Relaxed structures from a DFT study of Ta(NtBu)(NEt2)3 adsorbed on bare Ge(100), with buckled dimers (p(2×2))

They can include metastable forms and reference structures, such as a clean host or a free molecule. Learned potentials proposed many of the starting structures, and made any amorphous part.

A slab (C16Ge112H71N4Ta), relaxed in r2SCAN+rVV10 with the first 64 atoms held:
204
Lattice="15.9997 0 0 0 15.9997 0 0 0 34" pbc="T T F"
H 0.804 2.013 5
H 3.196 1.987 5
H 4.804 1.987 5
H 7.196 2.013 5
H 8.804 2.013 5
H 11.196 1.987 5
H 12.804 1.987 5
H 15.196 2.013 5
H 0.8 6.009 5.007
H 3.2 5.991 5.007
H 4.8 5.991 5.007
H 7.199 6.009 5.007
H 8.8 6.009 5.007
H 11.199 5.991 5.007
H 12.8 5.991 5.007
H 15.199 6.009 5.007
H 0.804 10.013 5
H 3.196 9.987 5
H 4.804 9.987 5
H 7.196 10.013 5
H 8.804 10.013 5
H 11.196 9.987 5
H 12.804 9.987 5
H 15.196 10.013 5
H 0.8 14.009 5.007
H 3.2 13.991 5.007
H 4.8 13.991 5.007
H 7.199 14.009 5.007
H 8.8 14.009 5.007
H 11.199 13.991 5.007
H 12.8 13.991 5.007
H 15.199 14.009 5.007
Ge 2 2 5.938
Ge 6 2 5.938
Ge 10 2 5.938
Ge 14 2 5.938
Ge 2 6 5.938
Ge 6 6 5.938
Ge 10 6 5.938
Ge 14 6 5.938
Ge 2 10 5.938
Ge 6 10 5.938
Ge 10 10 5.938
Ge 14 10 5.938
Ge 2 14 5.938
Ge 6 14 5.938
Ge 10 14 5.938
Ge 14 14 5.938
Ge 2 0 7.353
Ge 6 0 7.353
Ge 10 0 7.353
Ge 14 0 7.353
Ge 2 4 7.353
Ge 6 4 7.353
Ge 10 4 7.353
Ge 14 4 7.353
Ge 2 8 7.353
Ge 6 8 7.353
Ge 10 8 7.353
Ge 14 8 7.353
Ge 2 12 7.353
Ge 6 12 7.353
Ge 10 12 7.353
Ge 14 12 7.353
Ge -0.001 0.014 8.759
Ge 7.998 0.009 8.765
Ge 4.002 0.067 8.763
Ge 12.002 0.065 8.755
Ge 0.001 3.942 8.761
Ge 8 3.94 8.764
Ge 4 3.991 8.762
Ge 11.999 3.992 8.756
Ge 7.999 8.009 8.765
Ge 15.997 8.017 8.756
Ge 4.002 8.056 8.77
Ge 12.001 8.07 8.758
Ge 0.002 11.935 8.764
Ge 7.999 11.93 8.767
Ge 4.001 11.984 8.767
Ge 12 11.988 8.763
Ge 3.994 6.024 10.097
Ge 7.981 5.97 10.093
Ge 11.99 6.037 10.071
Ge 15.996 5.98 10.073
Ge 4 14.034 10.081
Ge 7.994 13.962 10.088
Ge 12 14.036 10.077
Ge 15.996 13.97 10.078
Ge 12.007 2.032 10.249
Ge 0.006 1.971 10.26
Ge 4.001 2.036 10.266
Ge 7.999 1.969 10.264
Ge 0.008 9.967 10.27
Ge 4.007 10.025 10.277
Ge 7.998 9.961 10.277
Ge 12.003 10.033 10.271
Ge 13.988 6.009 11.448
Ge 1.982 5.997 11.467
Ge 5.988 5.972 11.497
Ge 9.995 6.014 11.462
Ge 1.995 14.006 11.463
Ge 5.992 13.99 11.484
Ge 10.002 14.007 11.466
Ge 13.997 14 11.47
Ge 2 2.01 11.724
Ge 6.001 2.005 11.729
Ge 10.013 2.002 11.703
Ge 14.002 2.001 11.711
Ge 2.008 9.991 11.737
Ge 10.003 9.998 11.734
Ge 14.007 9.997 11.729
Ge 6.004 9.98 11.753
Ge 1.867 4.106 13.036
Ge 9.898 4.087 13.027
Ge 14.132 4.09 13.035
Ge 13.883 7.898 13.046
Ge 1.883 12.097 13.048
Ge 6.15 4.074 13.087
Ge 2.147 7.896 13.071
Ge 5.89 7.879 13.087
Ge 10.149 7.913 13.079
Ge 6.146 12.077 13.088
Ge 9.887 12.095 13.059
Ge 14.141 12.085 13.068
Ge 2.138 15.922 13.059
Ge 5.865 15.921 13.059
Ge 10.146 15.93 13.052
Ge 13.874 15.92 13.058
Ge 12.014 4.987 13.839
Ge 0.006 15.029 13.843
Ge 8.009 15.051 13.819
Ge 0.015 7.008 13.856
Ge 8.03 6.986 13.869
Ge 4.013 12.981 13.864
Ge 12.015 12.99 13.851
Ge 4.001 4.87 13.98
Ge 8.06 4.582 14.659
Ge 15.984 4.6 14.653
Ge 4.006 7.298 14.655
Ge 12.028 7.373 14.679
Ge 0.017 12.641 14.666
Ge 8.028 12.684 14.66
Ge 4.002 15.383 14.682
Ge 12.007 15.384 14.674
H 1.778 10.315 15.488
H 6.205 9.561 15.588
H 3.458 9.809 15.573
H 15.843 9.345 15.654
H 3.719 4.456 15.797
C 2.592 10.078 16.188
H 2.183 5.205 16.309
H 15.821 7.664 16.262
H 3.217 12.15 16.347
H 7.168 7.366 16.411
H 7.543 10.401 16.395
H 2.088 2.799 16.461
C 15.765 8.724 16.549
C 6.528 10.018 16.527
H 5.871 10.863 16.741
C 3.039 4.696 16.767
H 5.624 3.597 16.895
H 6.304 5.224 16.889
N 2.224 8.929 17.009
H 14.776 8.891 16.982
C 2.934 11.319 17.005
H 8.49 8.243 17.22
C 2.639 3.312 17.251
C 7.473 7.859 17.341
H 3.498 2.699 17.52
C 5.934 4.427 17.535
C 0.873 9.04 17.549
N 3.715 5.549 17.63
H 2.088 11.664 17.602
C 6.486 8.987 17.658
H 3.773 11.108 17.67
Ta 3.582 7.638 17.774
N 5.161 8.45 17.77
H 0.708 10.054 17.941
H 1.986 3.404 18.123
H 6.768 4.076 18.146
H 7.474 7.104 18.13
C 4.802 4.941 18.406
H 0.771 8.371 18.407
H 7.874 10.106 18.9
H 4.408 4.132 19.034
C 6.88 9.658 18.98
H 5.181 5.703 19.093
H 1.444 6.427 19.181
H 6.164 10.443 19.232
N 3.079 7.633 19.692
H 6.894 8.926 19.789
H 2.878 10.367 19.902
C 1.921 6.832 20.084
H 2.95 4.979 20.502
H 4.627 8.729 20.529
H 1.162 7.469 20.561
C 3.581 8.509 20.744
C 2.8 9.816 20.841
C 2.264 5.663 21.001
H 1.742 9.639 21.043
H 1.36 5.113 21.27
H 3.193 10.443 21.645
H 3.554 7.99 21.71
H 2.734 6.003 21.925

A slab (Ge112H32), relaxed in r2SCAN+rVV10 with the first 64 atoms held:
144
Lattice="15.9997 0 0 0 15.9997 0 0 0 27" pbc="T T F"
H 0.804 2.013 5
H 3.196 1.987 5
H 4.804 1.987 5
H 7.196 2.013 5
H 8.804 2.013 5
H 11.196 1.987 5
H 12.804 1.987 5
H 15.196 2.013 5
H 0.8 6.009 5.007
H 3.2 5.991 5.007
H 4.8 5.991 5.007
H 7.199 6.009 5.007
H 8.8 6.009 5.007
H 11.199 5.991 5.007
H 12.8 5.991 5.007
H 15.199 6.009 5.007
H 0.804 10.013 5
H 3.196 9.987 5
H 4.804 9.987 5
H 7.196 10.013 5
H 8.804 10.013 5
H 11.196 9.987 5
H 12.804 9.987 5
H 15.196 10.013 5
H 0.8 14.009 5.007
H 3.2 13.991 5.007
H 4.8 13.991 5.007
H 7.199 14.009 5.007
H 8.8 14.009 5.007
H 11.199 13.991 5.007
H 12.8 13.991 5.007
H 15.199 14.009 5.007
Ge 2 2 5.938
Ge 6 2 5.938
Ge 10 2 5.938
Ge 14 2 5.938
Ge 2 6 5.938
Ge 6 6 5.938
Ge 10 6 5.938
Ge 14 6 5.938
Ge 2 10 5.938
Ge 6 10 5.938
Ge 10 10 5.938
Ge 14 10 5.938
Ge 2 14 5.938
Ge 6 14 5.938
Ge 10 14 5.938
Ge 14 14 5.938
Ge 2 0 7.353
Ge 6 0 7.353
Ge 10 0 7.353
Ge 14 0 7.353
Ge 2 4 7.353
Ge 6 4 7.353
Ge 10 4 7.353
Ge 14 4 7.353
Ge 2 8 7.353
Ge 6 8 7.353
Ge 10 8 7.353
Ge 14 8 7.353
Ge 2 12 7.353
Ge 6 12 7.353
Ge 10 12 7.353
Ge 14 12 7.353
Ge 3.996 11.977 8.749
Ge 0 0.014 8.766
Ge 8.002 0.02 8.759
Ge 11.985 0.049 8.789
Ge 3.999 0.071 8.752
Ge 0.003 3.937 8.759
Ge 8.003 3.937 8.759
Ge 4 3.988 8.758
Ge 12.004 3.99 8.759
Ge 0.001 8.018 8.767
Ge 8.004 8.013 8.761
Ge 4 8.054 8.752
Ge 12.006 8.059 8.754
Ge 8.005 11.943 8.761
Ge 15.997 11.943 8.772
Ge 11.986 11.989 8.787
Ge 3.937 14.026 10.042
Ge -0.001 5.967 10.08
Ge 4 6.03 10.08
Ge 8.003 5.969 10.081
Ge 12.008 6.033 10.08
Ge 7.977 13.977 10.078
Ge 15.95 13.977 10.098
Ge 3.996 10.017 10.246
Ge 11.962 14.021 10.158
Ge 0.014 1.973 10.262
Ge 4.005 2.035 10.261
Ge 8.017 1.973 10.267
Ge 12.03 2.038 10.261
Ge 0.001 9.974 10.276
Ge 8.028 9.977 10.261
Ge 12.041 10.011 10.262
Ge 5.94 14.027 11.395
Ge 2.001 5.999 11.468
Ge 6.001 5.997 11.467
Ge 10.004 6.001 11.464
Ge 14.003 6 11.478
Ge 1.973 14.011 11.472
Ge 13.966 13.961 11.519
Ge 9.864 14.016 11.627
Ge 2.014 1.997 11.728
Ge 6.009 2.013 11.71
Ge 10.036 2.031 11.715
Ge 14.027 1.982 11.727
Ge 2.015 9.996 11.722
Ge 6.008 9.953 11.679
Ge 10.039 9.967 11.711
Ge 14.024 10.039 11.762
Ge 6.063 12.061 12.958
Ge 5.91 15.903 12.995
Ge 10.339 0.023 13.136
Ge 1.885 4.086 13.06
Ge 6.146 4.087 13.063
Ge 9.898 4.102 13.059
Ge 14.153 4.073 13.063
Ge 2.14 7.911 13.063
Ge 5.883 7.903 13.065
Ge 10.16 7.902 13.066
Ge 13.886 7.925 13.059
Ge 10.362 11.99 13.1
Ge 1.903 12.086 13.053
Ge 14.055 12.115 13.116
Ge 2.175 15.917 13.077
Ge 13.926 15.904 13.074
Ge 4.015 4.985 13.848
Ge 0.009 7.014 13.849
Ge 8.023 7.017 13.844
Ge 0.052 14.975 13.831
Ge 8.139 15.248 13.786
Ge 12.034 4.985 13.853
Ge 8.202 12.819 13.874
Ge 4.016 13.033 13.853
Ge 0.021 12.603 14.637
Ge 12.149 12.631 14.648
Ge 0.018 4.622 14.677
Ge 8.021 4.626 14.672
Ge 4.01 7.376 14.679
Ge 12.028 7.377 14.683
Ge 12.121 15.34 14.723
Ge 4.08 15.424 14.68

The free adsorbate (C16H39N4Ta), relaxed in r2SCAN+rVV10:
60
C16H39N4Ta
Ta 0.061 -0.034 -0.113
C -3.419 1.51 1.064
C -2.921 0.06 1.073
C -2.936 -0.478 2.509
C -3.837 -0.801 0.195
N -1.584 0.006 0.559
H -2.76 2.138 1.666
H -4.431 1.578 1.47
H -3.429 1.898 0.044
H -3.948 -0.463 2.92
H -2.294 0.13 3.148
H -2.568 -1.506 2.529
H -3.496 -1.838 0.199
H -3.82 -0.437 -0.834
H -4.866 -0.772 0.559
C -1.007 -3.679 -0.596
C -0.838 -2.576 -1.636
N 0.222 -1.631 -1.303
C 1.569 -2.098 -1.613
C 1.895 -2.125 -3.104
H -1.258 -3.239 0.371
H -0.093 -4.264 -0.476
H -1.807 -4.366 -0.884
H -1.773 -2.019 -1.723
H -0.649 -3.022 -2.62
H 1.747 -3.093 -1.178
H 2.291 -1.437 -1.113
H 1.245 -2.815 -3.642
H 2.925 -2.45 -3.263
H 1.771 -1.134 -3.544
C 0.783 1.627 -3.589
C 1.391 1.649 -2.19
N 0.393 1.655 -1.127
C -0.222 2.956 -0.892
C 0.615 3.847 0.021
H 1.563 1.609 -4.354
H 0.164 2.507 -3.765
H 0.156 0.742 -3.707
H 2.064 2.512 -2.086
H 2.033 0.764 -2.077
H -0.4 3.47 -1.847
H -1.202 2.795 -0.439
H 1.611 4.02 -0.393
H 0.138 4.82 0.16
H 0.733 3.374 0.998
C 0.636 1.118 3.496
C 0.922 -0.237 2.858
N 1.299 -0.137 1.452
C 2.702 0.196 1.23
C 3.665 -0.954 1.509
H 0.372 1.006 4.551
H -0.197 1.6 2.98
H 1.501 1.781 3.437
H 0.031 -0.863 2.929
H 1.71 -0.751 3.422
H 2.826 0.517 0.187
H 2.989 1.071 1.831
H 4.693 -0.657 1.289
H 3.628 -1.261 2.555
H 3.415 -1.823 0.899
